Relaxed structures: Cu2WS4 on WSe2

In the stack, the two sheets are strained by up to about 3% to share a cell.

The stack (Cu10S20Se30W20), relaxed in r2SCAN+rVV10:
80
Lattice="11.9891 0 0 -0.2277 11.987 0 0 0 23.2741" pbc="T T F"
Se 6.926 0.264 7.009
Se 3.712 1.064 7.006
Se 0.5 1.864 7.006
Se 9.276 2.661 7.012
Se 6.066 3.461 7.007
Se 2.852 4.262 7.004
Se 11.627 5.059 7.009
Se 8.416 5.858 7.011
Se 5.205 6.657 7.005
Se 1.991 7.46 7.004
Se 10.766 8.255 7.01
Se 7.556 9.054 7.01
Se 4.344 9.855 7.006
Se 1.13 10.656 7.005
Se 9.906 11.451 7.012
W 11.985 0.004 8.664
W 8.774 0.802 8.674
W 5.56 1.6 8.666
W 2.352 2.404 8.664
W 11.127 3.199 8.669
W 7.914 3.999 8.671
W 4.701 4.798 8.664
W 1.49 5.6 8.662
W 10.266 6.396 8.672
W 7.053 7.195 8.669
W 3.843 7.995 8.663
W 0.627 8.796 8.663
W 9.405 9.591 8.673
W 6.192 10.39 8.668
W 2.984 11.192 8.665
Se 6.919 0.262 10.325
Se 3.71 1.066 10.328
Se 0.507 1.863 10.319
Se 9.276 2.663 10.336
Se 6.059 3.457 10.323
Se 2.85 4.268 10.322
Se 11.635 5.058 10.326
Se 8.415 5.86 10.333
Se 5.2 6.653 10.325
Se 1.99 7.462 10.315
Se 10.771 8.254 10.334
Se 7.552 9.055 10.33
Se 4.342 9.851 10.329
Se 1.135 10.657 10.313
Se 9.91 11.451 10.336
S 8.063 0.856 13.676
S 11.691 1.888 13.689
S 3.22 3.247 13.681
S 6.858 4.288 13.681
S 10.366 5.648 13.678
S 2.015 6.67 13.681
S 5.524 8.05 13.675
S 9.164 9.077 13.676
S 0.678 10.436 13.692
S 4.325 11.475 13.676
W 0.306 0.17 14.985
Cu 6.311 0.169 14.988
Cu 9.875 1.368 14.994
Cu 1.473 2.564 14.99
W 7.459 2.57 14.978
Cu 5.037 3.77 14.989
W 2.617 4.96 14.986
Cu 8.609 4.965 14.988
Cu 0.197 6.158 14.99
Cu 3.762 7.364 14.989
W 9.765 7.363 14.979
Cu 7.347 8.563 14.988
W 4.924 9.76 14.981
Cu 10.913 9.76 14.994
Cu 2.503 10.958 14.985
S 2.031 0.748 16.279
S 5.739 1.989 16.276
S 9.178 3.149 16.28
S 0.897 4.381 16.282
S 4.337 5.548 16.28
S 8.046 6.783 16.279
S 11.486 7.939 16.278
S 3.201 9.18 16.277
S 6.644 10.341 16.279
S 10.347 11.576 16.283
